Relaxed surfaces of CoNi3Sb4 (Pmma)

Miller indices refer to the conventional cell with roughly a = 5.1 Å, b = 3.9 Å, c = 13.6 Å. A slab's termination, or an adsorbate's site, needn't be the most stable one. Unless it was free, the lattice is the bulk crystal's, which may come from another functional.

A (001) slab (4 Co, 12 Ni and 16 Sb atoms), relaxed in r2SCAN with the first 16 atoms held:
32
Lattice="5.114 0 0 0 7.8354 0 0 0 26.7323" pbc="T T F"
Sb 3.836 1.959 5.971
Sb 3.836 5.877 5.971
Ni 2.595 0 7.141
Ni 5.076 0 7.141
Ni 2.595 3.918 7.141
Ni 5.076 3.918 7.141
Sb 1.279 1.959 8.057
Sb 1.279 5.877 8.057
Sb 3.836 0 9.351
Sb 3.836 3.918 9.351
Ni 0 1.959 10.433
Ni 2.557 1.959 10.433
Ni 0 5.877 10.433
Ni 2.557 5.877 10.433
Sb 1.279 0 11.588
Sb 1.279 3.918 11.588
Sb 3.836 1.959 12.705
Sb 3.836 5.877 12.705
Co 2.573 0 13.828
Co 5.098 0 13.828
Co 2.573 3.918 13.828
Co 5.098 3.918 13.828
Sb 1.279 1.959 14.873
Sb 1.279 5.877 14.873
Sb 3.836 0 16.172
Sb 3.836 3.918 16.172
Ni 0.035 1.959 17.097
Ni 2.522 1.959 17.097
Ni 0.035 5.877 17.097
Ni 2.522 5.877 17.097
Sb 1.279 0 18.246
Sb 1.279 3.918 18.246

A (001) slab with H added as an adsorbate (8 Co, 1 H, 24 Ni and 32 Sb atoms), relaxed in r2SCAN with the first 32 atoms held:
65
Lattice="5.114 7.8354 0 -5.114 7.8354 0 0 0 26.7323" pbc="T T F"
Sb -1.279 1.959 5.971
Sb -1.279 5.877 5.971
Sb 3.836 5.877 5.971
Sb -1.279 9.794 5.971
Ni -2.519 3.918 7.141
Ni -0.038 3.918 7.141
Ni -2.519 7.835 7.141
Ni -0.038 7.835 7.141
Ni 2.595 7.835 7.141
Ni 5.076 7.835 7.141
Ni -2.519 11.753 7.141
Ni -0.038 11.753 7.141
Sb 1.279 1.959 8.057
Sb -3.836 5.877 8.057
Sb 1.279 5.877 8.057
Sb 1.279 9.794 8.057
Sb -1.279 3.918 9.351
Sb -1.279 7.835 9.351
Sb 3.836 7.835 9.351
Sb -1.279 11.753 9.351
Ni 0 1.959 10.433
Ni -2.557 5.877 10.433
Ni 0 5.877 10.433
Ni 2.557 5.877 10.433
Ni -2.557 9.794 10.433
Ni 0 9.794 10.433
Ni 2.557 9.794 10.433
Ni 0 13.712 10.433
Sb 1.279 3.918 11.588
Sb -3.836 7.835 11.588
Sb 1.279 7.835 11.588
Sb 1.279 11.753 11.588
Sb -1.279 5.877 12.697
Sb 3.836 5.877 12.709
Sb -1.279 9.804 12.7
Sb 3.836 9.784 12.7
Co -2.547 3.91 13.809
Co -0.01 3.91 13.809
Co -2.547 7.843 13.809
Co -0.01 7.843 13.809
Co 2.565 7.827 13.837
Co 5.107 7.827 13.838
Co -2.55 11.762 13.838
Co -0.008 11.762 13.837
Sb 1.279 1.959 14.876
Sb -3.802 5.876 14.898
Sb 1.245 5.877 14.898
Sb 1.279 9.794 14.876
Sb -1.278 3.905 16.096
Sb -1.279 7.848 16.096
Sb 3.836 7.835 16.18
Sb -1.279 11.753 16.18
Ni 0.032 1.983 17.094
Ni 2.494 5.877 17.102
Ni -2.589 9.77 17.094
Ni 0.032 9.769 17.095
Ni 2.525 9.819 17.095
Ni 0.063 13.712 17.102
Ni -2.536 5.875 17.195
Ni -0.021 5.878 17.195
H -1.279 5.877 18.215
Sb 1.307 3.896 18.277
Sb -3.864 7.857 18.277
Sb 1.308 7.857 18.278
Sb 1.249 11.731 18.278

A (001) slab with H added as an adsorbate (8 Co, 1 H, 24 Ni and 32 Sb atoms), relaxed in r2SCAN with the first 32 atoms held:
65
Lattice="5.114 7.8354 0 -5.114 7.8354 0 0 0 26.7323" pbc="T T F"
Sb 1.279 3.918 5.986
Sb -3.836 7.835 5.986
Sb 1.279 7.835 5.986
Sb 1.279 11.753 5.986
Ni 0.034 1.959 7.137
Ni -2.591 5.877 7.137
Ni 0.034 5.877 7.137
Ni 2.523 5.877 7.137
Ni -2.591 9.794 7.137
Ni 0.034 9.794 7.137
Ni 2.523 9.794 7.137
Ni 0.034 13.712 7.137
Sb -1.279 3.918 8.071
Sb -1.279 7.835 8.071
Sb 3.836 7.835 8.071
Sb -1.279 11.753 8.071
Sb 1.279 1.959 9.358
Sb -3.836 5.877 9.358
Sb 1.279 5.877 9.358
Sb 1.279 9.794 9.358
Co 0 0 10.416
Co -2.557 3.918 10.416
Co 0 3.918 10.416
Co 2.557 3.918 10.416
Co -2.557 7.835 10.416
Co 0 7.835 10.416
Co 2.557 7.835 10.416
Co 0 11.753 10.416
Sb -1.279 1.959 11.515
Sb -1.279 5.877 11.515
Sb 3.836 5.877 11.515
Sb -1.279 9.794 11.515
Sb 1.279 3.918 12.643
Sb -3.835 7.824 12.646
Sb 1.279 7.847 12.646
Sb 1.279 11.753 12.66
Ni 0.006 1.954 13.776
Ni -2.562 5.87 13.806
Ni 0.006 5.881 13.776
Ni 2.552 5.881 13.776
Ni -2.562 9.79 13.776
Ni 0.006 9.801 13.806
Ni 2.552 9.801 13.806
Ni 0.006 13.705 13.806
Sb -1.253 3.918 14.897
Sb -1.278 7.835 14.874
Sb 3.836 7.835 14.874
Sb -1.303 11.753 14.897
Sb 1.279 5.893 16.111
Sb -3.835 9.778 16.111
Sb 1.279 9.798 16.192
Sb 1.279 13.708 16.192
Ni -2.49 3.918 17.091
Ni -0.034 7.814 17.079
Ni 2.592 7.814 17.079
Ni -2.522 7.857 17.079
Ni 5.08 7.857 17.079
Ni -0.066 11.753 17.091
Ni 0.021 3.918 17.18
Ni 2.537 3.918 17.179
H 1.279 3.918 18.197
Sb -1.299 5.898 18.266
Sb -1.257 9.773 18.266
Sb 3.815 9.773 18.266
Sb -1.257 13.733 18.266

A (001) slab with S added as an adsorbate (8 Co, 24 Ni, 1 S and 32 Sb atoms), relaxed in r2SCAN with the first 32 atoms held:
65
Lattice="5.114 7.8354 0 -5.114 7.8354 0 0 0 26.7323" pbc="T T F"
Sb -1.279 1.959 5.971
Sb -1.279 5.877 5.971
Sb 3.836 5.877 5.971
Sb -1.279 9.794 5.971
Ni -2.519 3.918 7.141
Ni -0.038 3.918 7.141
Ni -2.519 7.835 7.141
Ni -0.038 7.835 7.141
Ni 2.595 7.835 7.141
Ni 5.076 7.835 7.141
Ni -2.519 11.753 7.141
Ni -0.038 11.753 7.141
Sb 1.279 1.959 8.057
Sb -3.836 5.877 8.057
Sb 1.279 5.877 8.057
Sb 1.279 9.794 8.057
Sb -1.279 3.918 9.351
Sb -1.279 7.835 9.351
Sb 3.836 7.835 9.351
Sb -1.279 11.753 9.351
Ni 0 1.959 10.433
Ni -2.557 5.877 10.433
Ni 0 5.877 10.433
Ni 2.557 5.877 10.433
Ni -2.557 9.794 10.433
Ni 0 9.794 10.433
Ni 2.557 9.794 10.433
Ni 0 13.712 10.433
Sb 1.279 3.918 11.588
Sb -3.836 7.835 11.588
Sb 1.279 7.835 11.588
Sb 1.279 11.753 11.588
Sb -1.278 1.973 12.703
Sb -1.279 5.876 12.713
Sb 3.836 5.877 12.703
Sb -1.278 9.78 12.703
Co -0.007 0.011 13.806
Co -2.548 3.932 13.844
Co -0.008 3.932 13.844
Co -2.548 7.821 13.843
Co -0.008 7.821 13.843
Co 2.564 7.847 13.806
Co -2.549 11.742 13.806
Co -0.007 11.742 13.805
Sb 1.279 1.959 14.872
Sb 1.316 5.876 14.922
Sb 1.278 9.794 14.872
Sb 1.242 13.712 14.922
Sb 3.836 7.823 16.071
Sb -1.278 11.762 16.07
Sb -1.278 3.892 16.188
Sb -1.278 7.857 16.187
Ni 0.036 1.883 17.085
Ni -2.576 5.874 17.122
Ni 0.02 5.874 17.122
Ni 2.522 9.719 17.085
Ni -2.591 9.866 17.086
Ni 0.035 9.865 17.086
Ni 2.533 5.874 17.208
Ni 0.026 13.71 17.207
Sb 1.223 3.892 18.299
Sb -3.776 7.858 18.297
Sb 1.221 7.858 18.297
Sb 1.334 11.726 18.299
S -1.277 13.704 18.966

A (001) slab with S added as an adsorbate (8 Co, 24 Ni, 1 S and 32 Sb atoms), relaxed in r2SCAN with the first 32 atoms held:
65
Lattice="5.114 7.8354 0 -5.114 7.8354 0 0 0 26.7323" pbc="T T F"
Sb 1.279 3.918 5.986
Sb -3.836 7.835 5.986
Sb 1.279 7.835 5.986
Sb 1.279 11.753 5.986
Ni 0.034 1.959 7.137
Ni -2.591 5.877 7.137
Ni 0.034 5.877 7.137
Ni 2.523 5.877 7.137
Ni -2.591 9.794 7.137
Ni 0.034 9.794 7.137
Ni 2.523 9.794 7.137
Ni 0.034 13.712 7.137
Sb -1.279 3.918 8.071
Sb -1.279 7.835 8.071
Sb 3.836 7.835 8.071
Sb -1.279 11.753 8.071
Sb 1.279 1.959 9.358
Sb -3.836 5.877 9.358
Sb 1.279 5.877 9.358
Sb 1.279 9.794 9.358
Co 0 0 10.416
Co -2.557 3.918 10.416
Co 0 3.918 10.416
Co 2.557 3.918 10.416
Co -2.557 7.835 10.416
Co 0 7.835 10.416
Co 2.557 7.835 10.416
Co 0 11.753 10.416
Sb -1.279 1.959 11.515
Sb -1.279 5.877 11.515
Sb 3.836 5.877 11.515
Sb -1.279 9.794 11.515
Sb 1.279 3.918 12.646
Sb -3.835 7.822 12.642
Sb 1.279 7.848 12.642
Sb 1.279 11.753 12.66
Ni -0.001 1.953 13.773
Ni -2.566 5.869 13.818
Ni -0.001 5.882 13.773
Ni 2.559 5.882 13.774
Ni -2.556 9.788 13.773
Ni 0.01 9.802 13.818
Ni 2.547 9.802 13.818
Ni 0.01 13.705 13.818
Sb -1.26 3.918 14.918
Sb -1.279 7.835 14.881
Sb 3.836 7.836 14.881
Sb -1.296 11.753 14.917
Sb 1.278 1.966 16.074
Sb 1.278 5.869 16.073
Sb -3.836 5.901 16.209
Sb 1.278 9.769 16.207
Ni -0.036 0.076 17.081
Ni -2.532 3.917 17.112
Ni -0.036 7.759 17.08
Ni 2.592 7.758 17.078
Ni -2.522 7.911 17.079
Ni -0.026 11.752 17.113
Ni -0.025 3.918 17.189
Ni -2.532 11.753 17.185
Sb -1.336 5.901 18.289
Sb -1.223 9.769 18.289
Sb 3.778 9.769 18.289
Sb -1.222 13.736 18.29
S 1.281 3.917 18.94
